Relaxed structures from a DFT study of O on Ge's site in Ge (Fd-3m); at the measured lattice

They can include metastable forms, forms that only their symmetry keeps from distorting, and reference structures, such as a clean host or a free molecule. Many lattices were held, and may come from another functional. Learned potentials proposed many of the starting structures, and made any amorphous part.

A supercell with the defect (215 Ge and 1 O atoms, charge -2), relaxed in r2SCAN:
216
Lattice="-16.9712 0.0001 0 -0.0001 16.9732 0 0 0 -16.9735" pbc="T T T"
Ge -1.835 9.359 -16.552
Ge -16.419 12.211 -16.429
Ge -16.263 0.722 -16.267
Ge -10.594 0.706 -16.27
Ge -4.965 0.727 -16.259
Ge -13.427 3.541 -16.267
Ge -7.789 3.549 -16.266
Ge -2.12 3.55 -16.268
Ge -16.26 6.381 -16.261
Ge -10.62 6.377 -16.271
Ge -4.931 6.367 -16.272
Ge -13.498 9.166 -16.319
Ge -7.762 9.193 -16.265
Ge -10.619 12.008 -16.271
Ge -7.776 14.831 -16.262
Ge -13.42 14.868 -16.272
Ge -4.923 11.987 -16.224
Ge -2.151 14.913 -16.237
Ge -3.43 10.496 -14.957
Ge -15.018 10.599 -15.018
Ge -12.018 2.116 -14.859
Ge -0.711 2.133 -14.85
Ge -14.859 4.95 -14.864
Ge -9.202 4.967 -14.854
Ge -12.055 7.798 -14.876
Ge -6.343 7.779 -14.852
Ge -0.792 7.796 -14.931
Ge -9.194 10.6 -14.858
Ge -12.037 13.425 -14.86
Ge -9.197 16.248 -14.855
Ge -14.856 16.266 -14.859
Ge -6.383 2.131 -14.846
Ge -3.546 4.943 -14.842
Ge -6.359 13.417 -14.847
Ge -0.771 13.481 -14.824
Ge -3.562 16.305 -14.825
Ge -2.116 6.366 -13.456
Ge -16.322 9.165 -13.495
Ge -10.628 9.191 -13.451
Ge -4.917 9.216 -13.471
Ge -13.542 11.993 -13.543
Ge -2.163 11.987 -13.465
Ge -13.439 0.703 -13.442
Ge -7.79 0.696 -13.435
Ge -2.129 0.727 -13.423
Ge -16.265 3.54 -13.431
Ge -10.614 3.541 -13.443
Ge -4.962 3.534 -13.426
Ge -13.448 6.367 -13.45
Ge -7.781 6.38 -13.442
Ge -7.782 12.009 -13.431
Ge -10.617 14.833 -13.438
Ge -4.96 14.844 -13.428
Ge -16.276 14.858 -13.431
Ge -14.871 7.798 -12.059
Ge -12.076 10.614 -12.079
Ge -0.71 10.607 -12.051
Ge -14.854 2.116 -12.023
Ge -9.199 2.124 -12.027
Ge -3.541 2.131 -12.004
Ge -12.029 4.96 -12.033
Ge -6.367 4.967 -12.02
Ge -0.718 4.958 -12.028
Ge -9.201 7.791 -12.028
Ge -3.535 7.779 -12.044
Ge -6.353 10.592 -12.034
Ge -14.861 13.422 -12.045
Ge -9.201 13.422 -12.021
Ge -3.54 13.417 -12.028
Ge -12.027 16.256 -12.029
Ge -6.373 16.258 -12.014
Ge -0.721 16.271 -12.018
Ge -16.265 0.695 -10.606
Ge -10.613 0.701 -10.612
Ge -4.952 0.696 -10.597
Ge -13.441 3.541 -10.615
Ge -7.778 3.537 -10.609
Ge -2.122 3.549 -10.598
Ge -16.269 6.376 -10.622
Ge -10.61 6.368 -10.615
Ge -4.945 6.381 -10.606
Ge -13.451 9.191 -10.627
Ge -7.777 9.198 -10.609
Ge -2.122 9.193 -10.625
Ge -16.272 12.007 -10.619
Ge -10.633 12.004 -10.628
Ge -4.956 12.009 -10.605
Ge -13.44 14.83 -10.62
Ge -7.786 14.836 -10.601
Ge -2.125 14.831 -10.611
Ge -12.024 2.125 -9.201
Ge -6.36 2.124 -9.188
Ge -0.704 2.124 -9.205
Ge -14.851 4.966 -9.205
Ge -9.19 4.957 -9.196
Ge -3.533 4.967 -9.185
Ge -12.022 7.79 -9.206
Ge -6.359 7.791 -9.185
Ge -0.707 7.791 -9.197
Ge -14.857 10.598 -9.196
Ge -9.195 10.601 -9.192
Ge -3.529 10.6 -9.193
Ge -12.025 13.42 -9.199
Ge -6.365 13.423 -9.186
Ge -0.706 13.421 -9.195
Ge -14.851 16.246 -9.199
Ge -3.533 16.248 -9.19
Ge -9.194 16.262 -9.192
Ge -13.433 0.693 -7.79
Ge -7.775 0.701 -7.774
Ge -2.117 0.706 -7.793
Ge -16.262 3.539 -7.796
Ge -10.606 3.537 -7.78
Ge -4.944 3.541 -7.773
Ge -13.44 6.38 -7.783
Ge -7.772 6.368 -7.776
Ge -2.117 6.377 -7.767
Ge -16.268 9.192 -7.763
Ge -10.614 9.197 -7.773
Ge -4.936 9.191 -7.758
Ge -13.438 12.007 -7.777
Ge -7.759 12.004 -7.754
Ge -2.116 12.008 -7.768
Ge -16.263 14.832 -7.776
Ge -10.603 14.832 -7.783
Ge -4.949 14.833 -7.769
Ge -14.842 2.126 -6.386
Ge -9.185 2.124 -6.362
Ge -3.528 2.116 -6.368
Ge -12.015 4.965 -6.371
Ge -6.354 4.96 -6.358
Ge -0.693 4.955 -6.37
Ge -9.18 7.79 -6.364
Ge -14.851 13.416 -6.356
Ge -9.188 13.42 -6.361
Ge -12.013 16.255 -6.373
Ge -6.358 16.256 -6.359
Ge -0.699 16.275 -6.38
Ge -14.849 7.779 -6.346
Ge -3.512 7.797 -6.331
Ge -12.037 10.592 -6.349
Ge -6.308 10.614 -6.31
Ge -0.705 10.606 -6.338
Ge -3.528 13.425 -6.349
Ge -16.259 0.722 -4.967
Ge -10.597 0.693 -4.953
Ge -13.424 3.529 -4.962
Ge -2.12 3.54 -4.96
Ge -13.43 14.842 -4.956
Ge -2.116 14.868 -4.967
Ge -4.945 0.703 -4.947
Ge -7.771 3.541 -4.945
Ge -16.265 6.357 -4.935
Ge -10.604 6.38 -4.946
Ge -4.937 6.367 -4.938
Ge -13.475 9.215 -4.912
Ge -7.759 9.191 -4.935
Ge -2.068 9.166 -4.888
Ge -16.233 11.989 -4.916
Ge -10.609 12.007 -4.949
Ge -7.767 14.83 -4.947
Ge -4.844 11.992 -4.845
Ge -0.658 13.495 -3.579
Ge -14.825 16.302 -3.561
Ge -12 2.126 -3.543
Ge -6.364 2.116 -3.531
Ge -0.7 2.133 -3.545
Ge -14.838 4.936 -3.548
Ge -3.523 4.949 -3.527
Ge -9.182 4.966 -3.535
Ge -12.04 7.779 -3.537
Ge -6.327 7.797 -3.514
Ge -0.62 7.792 -3.466
Ge -9.191 10.598 -3.529
Ge -12.03 13.416 -3.535
Ge -6.343 13.422 -3.525
Ge -9.187 16.246 -3.535
Ge -3.528 16.266 -3.53
Ge -14.962 10.495 -3.424
Ge -3.37 10.598 -3.368
Ge -13.471 11.989 -2.153
Ge -13.42 0.722 -2.127
Ge -7.781 0.695 -2.121
Ge -2.12 0.722 -2.123
Ge -16.266 3.545 -2.119
Ge -10.591 3.539 -2.124
Ge -4.956 3.54 -2.12
Ge -13.451 6.357 -2.121
Ge -7.765 6.376 -2.116
Ge -2.127 6.381 -2.126
Ge -10.624 9.191 -2.118
Ge -4.892 9.165 -2.064
Ge -7.768 12.007 -2.114
Ge -10.611 14.832 -2.123
Ge -16.237 14.903 -2.149
Ge -4.957 14.858 -2.11
Ge -1.96 12.212 -1.969
Ge -16.548 9.345 -1.838
Ge -14.919 7.792 -0.794
O -0.608 11.819 -0.809
Ge -14.807 13.495 -0.756
Ge -14.841 2.133 -0.714
Ge -9.182 2.124 -0.71
Ge -3.537 2.133 -0.703
Ge -12.016 4.955 -0.722
Ge -6.359 4.958 -0.696
Ge -0.705 4.97 -0.71
Ge -9.189 7.791 -0.707
Ge -12.048 10.607 -0.709
Ge -6.336 10.607 -0.704
Ge -9.192 13.421 -0.708
Ge -12.006 16.275 -0.716
Ge -6.369 16.271 -0.694
Ge -0.704 16.282 -0.71
Ge -3.455 7.796 -0.623
Ge -3.565 13.481 -0.643
